Relaxed structures: P-3m1 Nd2O2Se(01-11) on F-43m InSb(110)

5 cells of Nd2O2Se(01-11) on 5 of InSb(110), with [1-213] along [1-1-2]; the film is strained by −0.4% and −3.2% in the plane and +1.5% along its normal. The learned potential PET-MAD placed the film on the substrate, for up to three pairs of terminations. DFT then relaxed up to 6 Å on each side of the interface, with the rest of the substrate held and the rest of the film rigid, and the same atoms of each slab alone.

The interface (50 In, 60 Nd, 60 O, 50 Sb and 30 Se atoms), relaxed in r2SCAN+rVV10:
250
Lattice="4.6157 6.5275 0 -13.847 13.055 0 0 0 56" pbc="T T F"
Sb -4.616 5.098 7.476
Sb 0 5.098 7.476
Sb -9.231 11.625 7.476
Sb -4.616 11.625 7.476
Sb -9.231 18.153 7.476
In -2.311 3.734 8.293
In 2.305 3.734 8.293
In -6.926 10.262 8.293
In -2.311 10.262 8.293
In -6.926 16.789 8.293
In -4.609 6.472 9.977
In 0.006 6.472 9.977
In -9.225 13 9.977
In -4.609 13 9.977
In -9.225 19.527 9.977
Sb -6.917 8.11 10.071
Sb -2.302 8.11 10.071
Sb 2.314 8.11 10.071
Sb -11.533 14.638 10.071
Sb -6.917 14.638 10.071
In -2.308 3.264 12.345
In 2.308 3.264 12.345
Sb -4.616 4.896 12.345
Sb 0 4.896 12.345
In -6.923 9.791 12.345
In -2.308 9.791 12.345
Sb -9.231 11.423 12.345
Sb -4.616 11.423 12.345
In -6.923 16.319 12.345
Sb -9.231 17.951 12.345
In 0 0 14.653
In -4.616 6.527 14.653
In 0 6.527 14.653
Sb -6.923 8.159 14.653
Sb -2.308 8.159 14.653
Sb 2.308 8.159 14.653
In -9.231 13.055 14.653
In -4.616 13.055 14.653
Sb -11.539 14.687 14.653
Sb -6.924 14.687 14.653
In -2.308 3.264 16.961
In 2.308 3.264 16.961
Sb -4.616 4.896 16.961
Sb 0 4.896 16.961
In -6.923 9.791 16.961
In -2.308 9.791 16.961
Sb -9.231 11.423 16.961
Sb -4.616 11.423 16.961
In -6.923 16.319 16.961
Sb -9.231 17.951 16.961
In 0 0 19.269
In -4.616 6.527 19.269
In 0 6.527 19.269
Sb -6.923 8.159 19.269
Sb -2.308 8.159 19.269
Sb 2.308 8.159 19.269
In -9.231 13.055 19.269
In -4.616 13.055 19.269
Sb -11.539 14.687 19.269
Sb -6.924 14.687 19.269
In -2.308 3.264 21.577
In 2.308 3.264 21.577
Sb -4.616 4.896 21.577
Sb 0 4.896 21.577
In -6.923 9.791 21.577
In -2.308 9.791 21.577
Sb -9.231 11.423 21.577
Sb -4.616 11.423 21.577
In -6.923 16.319 21.577
Sb -9.231 17.951 21.577
In 0 0 23.884
In -4.616 6.527 23.884
In 0 6.527 23.884
Sb -6.923 8.159 23.884
Sb -2.308 8.159 23.884
Sb 2.308 8.159 23.884
In -9.231 13.055 23.884
In -4.616 13.055 23.884
Sb -11.539 14.687 23.884
Sb -6.924 14.687 23.884
In -6.76 9.833 26.108
Sb -9.177 11.328 26.124
In -2.195 3.277 26.19
Sb -4.545 4.824 26.158
In -2.289 9.797 26.165
In -6.943 16.313 26.162
Sb -9.35 17.826 26.186
In 2.176 3.122 26.292
Sb 0.034 5.007 26.34
Sb -4.53 11.524 26.253
In -9.229 13.435 27.94
In -4.558 6.584 28.344
In -4.519 13.49 28.339
In 4.371 6.468 28.436
In 0.009 7.084 28.412
Sb -6.721 8.368 28.448
Sb -2.403 8.493 28.639
Sb -6.949 14.968 28.599
Sb 2.407 8.482 28.672
Sb -11.695 14.571 28.675
O 3.894 5.82 30.582
O 0.1 6.987 30.744
Se -4.854 5.213 30.923
O -11.038 11.086 31.03
Se -4.085 12.959 31.209
O -7.463 9.722 31.269
O -3.772 8.258 31.407
Nd 1.627 5.467 31.56
Nd -2.124 6.752 31.579
Nd -8.581 17.244 31.602
Se -1.07 4.026 31.695
Nd -5.97 8.072 31.666
Nd 0.857 9.022 31.721
Nd -9.646 9.416 31.655
Nd -0.091 1.275 31.802
Se -7.702 14.378 31.848
Nd -2.931 10.244 31.878
Se -11.254 15.809 31.869
Nd -10.342 12.994 32.018
Nd -6.674 11.632 32.088
O 2.357 7.415 32.609
O -1.265 8.722 32.642
O -12.586 12.704 32.734
O -5.127 10.08 32.809
O -8.915 11.386 32.851
O 1.357 5.103 33.903
O -2.368 6.346 33.908
O -6.098 7.565 33.965
O -5.145 15.424 33.97
O -8.807 16.819 33.961
Nd -0.849 4.718 34.699
Nd -11.029 16.487 34.742
Nd -4.547 6.018 34.755
Se 1.076 9.789 34.779
Se -2.608 11.059 34.804
Nd -3.677 13.83 34.774
Nd -7.376 15.147 34.751
Se 0.139 1.957 34.857
Se -6.332 12.349 34.949
Se -10.046 13.683 34.945
Nd 2.105 7.018 34.993
Nd -1.571 8.287 34.98
Nd -5.299 9.569 35.043
Nd -12.704 12.229 35.048
Nd -9.028 10.884 35.081
O 3.557 5.383 35.838
O -0.108 6.668 35.811
O -3.789 7.941 35.821
O -7.507 9.232 35.835
O -6.602 17.097 35.844
O -1.086 4.279 37.09
O -4.778 5.585 37.09
O -3.855 13.418 37.09
O -7.548 14.723 37.09
O -11.24 16.029 37.09
Nd 0.389 2.648 37.89
Nd -3.304 3.954 37.89
Nd -2.381 11.787 37.89
Nd -6.073 13.092 37.89
Nd -9.766 14.398 37.89
Se 2.351 7.701 38.028
Se -1.341 9.007 38.028
Se -5.034 10.312 38.028
Se -8.726 11.618 38.028
Se -12.419 12.923 38.028
Nd 3.388 4.923 38.166
Nd -0.304 6.228 38.166
Nd -3.997 7.534 38.166
Nd -7.689 8.839 38.166
Nd -6.766 16.672 38.166
O 1.171 4.599 38.968
O -2.522 5.904 38.968
O -6.214 7.21 38.968
O -5.291 15.043 38.968
O -8.984 16.348 38.968
O 0.221 2.227 40.235
O -3.472 3.532 40.235
O -2.549 11.365 40.235
O -6.241 12.671 40.235
O -9.934 13.976 40.235
Nd -1.997 1.901 41.036
Nd -1.074 9.734 41.036
Nd -4.767 11.04 41.036
Nd -8.459 12.345 41.036
Nd -12.152 13.651 41.036
Se 3.658 5.649 41.174
Se -0.035 6.954 41.174
Se -3.727 8.26 41.174
Se -7.42 9.565 41.174
Se -11.113 10.871 41.174
Nd 1.002 4.176 41.312
Nd -2.69 5.481 41.312
Nd -6.383 6.787 41.312
Nd -5.46 14.62 41.312
Nd -9.152 15.925 41.312
O -1.215 3.852 42.113
O -4.908 5.157 42.113
O -3.985 12.99 42.113
O -7.677 14.296 42.113
O -11.37 15.601 42.113
O 2.45 8.007 43.381
O -1.242 9.313 43.381
O -4.935 10.618 43.381
O -8.627 11.924 43.381
O -12.32 13.229 43.381
Nd 3.924 6.342 44.199
Nd 0.232 7.647 44.199
Nd -3.461 8.953 44.199
Nd -7.153 10.258 44.199
Nd -10.846 11.564 44.199
Se 1.256 4.867 44.371
Se -2.436 6.172 44.371
Se -6.129 7.478 44.371
Se -5.206 15.311 44.371
Se -8.898 16.616 44.371
Nd -1.406 3.408 44.54
Nd -0.483 11.24 44.54
Nd -4.176 12.546 44.54
Nd -7.868 13.851 44.54
Nd -11.561 15.157 44.54
O 0.071 1.766 45.365
O 0.994 9.599 45.365
O -2.699 10.905 45.365
O -6.391 12.21 45.365
O -10.084 13.516 45.365
O 3.727 5.882 46.519
O 0.035 7.187 46.519
O -3.658 8.493 46.519
O -7.351 9.798 46.519
O -11.043 11.104 46.519
Nd 1.53 5.559 47.34
Nd -2.163 6.864 47.34
Nd -5.856 8.17 47.34
Nd -9.548 9.475 47.34
Nd -8.625 17.308 47.34
Nd -0.143 1.291 47.758
Nd 0.78 9.124 47.758
Nd -2.913 10.43 47.758
Nd -6.605 11.735 47.758
Nd -10.298 13.041 47.758
Se -1.126 4.138 47.859
Se -4.819 5.443 47.859
Se -3.896 13.276 47.859
Se -7.588 14.582 47.859
Se -11.281 15.887 47.859
O 2.248 7.455 48.367
O -1.445 8.761 48.367
O -5.137 10.066 48.367
O -8.83 11.371 48.367
O -12.523 12.677 48.367

The strained slab of P-3m1 Nd2O2Se(01-11) alone (60 Nd, 60 O and 30 Se atoms), relaxed in r2SCAN+rVV10:
150
Lattice="4.6157 6.5275 0 -13.847 13.055 0 0 0 30.72" pbc="T T F"
O 3.786 5.866 6.752
O 0.094 7.171 6.752
O -3.599 8.477 6.752
O -7.291 9.782 6.752
O -10.984 11.088 6.752
Se -1.145 3.972 7.303
Se -4.837 5.277 7.303
Se -3.914 13.11 7.303
Se -7.607 14.416 7.303
Se -11.299 15.721 7.303
Nd 1.578 5.533 7.376
Nd -2.115 6.839 7.376
Nd -5.807 8.144 7.376
Nd -9.5 9.45 7.376
Nd -8.577 17.283 7.376
Nd -0.112 1.23 7.771
Nd 0.811 9.063 7.771
Nd -2.881 10.368 7.771
Nd -6.574 11.674 7.771
Nd -10.267 12.979 7.771
O 2.311 7.451 8.561
O -1.382 8.757 8.561
O -5.074 10.062 8.561
O -8.767 11.367 8.561
O -12.459 12.673 8.561
O 1.346 5.024 9.688
O -2.347 6.33 9.688
O -6.039 7.635 9.688
O -5.116 15.468 9.688
O -8.809 16.774 9.688
Nd -0.866 4.691 10.472
Nd -4.559 5.997 10.472
Nd -3.635 13.83 10.472
Nd -7.328 15.135 10.472
Nd -11.02 16.441 10.472
Se 0.156 1.919 10.678
Se 1.079 9.752 10.678
Se -2.613 11.058 10.678
Se -6.306 12.363 10.678
Se -9.998 13.669 10.678
Nd 2.097 6.961 10.828
Nd -1.595 8.267 10.828
Nd -5.288 9.572 10.828
Nd -8.981 10.878 10.828
Nd -12.673 12.183 10.828
O 3.582 5.315 11.592
O -0.111 6.621 11.592
O -3.803 7.926 11.592
O -7.496 9.232 11.592
O -6.573 17.065 11.592
O -1.067 4.262 12.861
O -4.759 5.568 12.861
O -3.836 13.401 12.861
O -7.529 14.707 12.861
O -11.221 16.012 12.861
Nd 0.407 2.631 13.661
Nd -3.285 3.937 13.661
Nd -2.362 11.77 13.661
Nd -6.054 13.075 13.661
Nd -9.747 14.381 13.661
Se 2.37 7.685 13.799
Se -1.323 8.99 13.799
Se -5.015 10.296 13.799
Se -8.708 11.601 13.799
Se -12.4 12.907 13.799
Nd 3.407 4.906 13.937
Nd -0.286 6.212 13.937
Nd -3.978 7.517 13.937
Nd -7.671 8.823 13.937
Nd -6.747 16.656 13.937
O 1.19 4.582 14.739
O -2.503 5.888 14.739
O -6.196 7.193 14.739
O -5.272 15.026 14.739
O -8.965 16.332 14.739
O 0.239 2.21 16.006
O -3.453 3.516 16.006
O -2.53 11.349 16.006
O -6.222 12.654 16.006
O -9.915 13.96 16.006
Nd -1.979 1.884 16.806
Nd -1.056 9.717 16.806
Nd -4.748 11.023 16.806
Nd -8.441 12.329 16.806
Nd -12.133 13.634 16.806
Se 3.676 5.632 16.944
Se -0.016 6.938 16.944
Se -3.709 8.243 16.944
Se -7.401 9.549 16.944
Se -11.094 10.854 16.944
Nd 1.021 4.159 17.083
Nd -2.672 5.465 17.083
Nd -6.364 6.77 17.083
Nd -5.441 14.603 17.083
Nd -9.134 15.909 17.083
O -1.197 3.835 17.884
O -4.889 5.141 17.884
O -3.966 12.974 17.884
O -7.659 14.279 17.884
O -11.351 15.585 17.884
O 2.469 7.991 19.152
O -1.223 9.296 19.152
O -4.916 10.602 19.152
O -8.608 11.907 19.152
O -12.301 13.213 19.152
Nd 3.943 6.325 19.97
Nd 0.251 7.63 19.97
Nd -3.442 8.936 19.97
Nd -7.135 10.241 19.97
Nd -10.827 11.547 19.97
Se 1.275 4.85 20.142
Se -2.418 6.156 20.142
Se -6.11 7.461 20.142
Se -5.187 15.294 20.142
Se -8.88 16.6 20.142
Nd -1.388 3.391 20.31
Nd -0.464 11.224 20.31
Nd -4.157 12.529 20.31
Nd -7.849 13.835 20.31
Nd -11.542 15.14 20.31
O 0.089 1.749 21.136
O 1.013 9.582 21.136
O -2.68 10.888 21.136
O -6.372 12.194 21.136
O -10.065 13.499 21.136
O 3.746 5.865 22.289
O 0.053 7.17 22.289
O -3.639 8.476 22.289
O -7.332 9.781 22.289
O -11.024 11.087 22.289
Nd 1.548 5.542 23.11
Nd -2.144 6.847 23.11
Nd -5.837 8.153 23.11
Nd -9.529 9.458 23.11
Nd -8.606 17.291 23.11
Nd -0.125 1.275 23.529
Nd 0.799 9.108 23.529
Nd -2.894 10.413 23.529
Nd -6.586 11.719 23.529
Nd -10.279 13.024 23.529
Se -1.108 4.121 23.63
Se -4.8 5.426 23.63
Se -3.877 13.26 23.63
Se -7.57 14.565 23.63
Se -11.262 15.871 23.63
O 2.266 7.438 24.138
O -1.426 8.744 24.138
O -5.119 10.049 24.138
O -8.811 11.355 24.138
O -12.504 12.66 24.138
